Relaxed structures: P-3m1 Tm2O2S(0001) on P42/mnm SnO2(100)

5 cells of Tm2O2S(0001) on 4 of SnO2(100), with [1-100] along [001]; the film is strained by +2.6% and −0.1% in the plane and −0.9% along its normal. The learned potential PET-MAD placed the film on the substrate, for up to three pairs of terminations. DFT then relaxed up to 6 Å on each side of the interface, with the rest of the substrate held and the rest of the film rigid, and the same atoms of each slab alone.

The strained slab of P-3m1 Tm2O2S(0001) alone (30 O, 15 S and 30 Tm atoms), relaxed in r2SCAN+rVV10:
75
Lattice="-6.4097 0 0 -3.2048 -9.5039 0 0 0 32" pbc="T T F"
O -6.867 -7.676 7.203
O -3.662 -5.775 7.203
O -6.867 -3.875 7.203
O -3.663 -1.974 7.203
O -0.458 -0.073 7.203
Tm -4.725 -7.676 7.774
Tm -7.93 -5.775 7.774
Tm -4.725 -3.874 7.774
Tm -1.52 -1.974 7.774
Tm -4.725 -0.073 7.774
S -2.591 -7.676 9.602
S -5.796 -5.775 9.602
S -2.591 -3.874 9.602
S -5.796 -1.974 9.602
S -2.591 -0.073 9.602
Tm -6.87 -7.676 11.431
Tm -3.665 -5.775 11.431
Tm -6.87 -3.874 11.431
Tm -3.665 -1.974 11.431
Tm -0.46 -0.073 11.431
O -4.718 -7.676 11.983
O -7.922 -5.775 11.983
O -4.718 -3.874 11.983
O -1.513 -1.973 11.983
O -4.718 -0.073 11.983
O -6.888 -7.676 13.653
O -3.684 -5.775 13.653
O -6.889 -3.874 13.653
O -3.684 -1.973 13.653
O -0.479 -0.073 13.653
Tm -4.734 -7.675 14.203
Tm -7.939 -5.775 14.203
Tm -4.734 -3.874 14.203
Tm -1.529 -1.973 14.203
Tm -4.734 -0.072 14.203
S -2.598 -7.677 16.024
S -5.803 -5.776 16.024
S -2.598 -3.876 16.024
S -5.803 -1.975 16.024
S -2.598 -0.074 16.024
Tm -6.872 -7.675 17.845
Tm -3.667 -5.775 17.845
Tm -6.872 -3.874 17.845
Tm -3.667 -1.973 17.845
Tm -0.463 -0.072 17.845
O -4.72 -7.675 18.395
O -7.925 -5.775 18.395
O -4.72 -3.874 18.395
O -1.515 -1.973 18.395
O -4.72 -0.072 18.395
O -6.888 -7.676 20.067
O -3.684 -5.775 20.067
O -6.889 -3.874 20.067
O -3.684 -1.973 20.067
O -0.479 -0.073 20.067
Tm -4.735 -7.676 20.671
Tm -7.94 -5.775 20.671
Tm -4.735 -3.874 20.671
Tm -1.53 -1.974 20.671
Tm -4.735 -0.073 20.671
S -2.599 -7.676 22.551
S -5.804 -5.776 22.551
S -2.599 -3.875 22.551
S -5.804 -1.974 22.551
S -2.599 -0.073 22.551
Tm -6.878 -7.675 24.438
Tm -3.673 -5.775 24.438
Tm -6.878 -3.874 24.438
Tm -3.673 -1.973 24.438
Tm -0.468 -0.072 24.438
O -4.73 -7.675 25.041
O -7.935 -5.774 25.041
O -4.73 -3.874 25.041
O -1.525 -1.973 25.041
O -4.73 -0.072 25.041
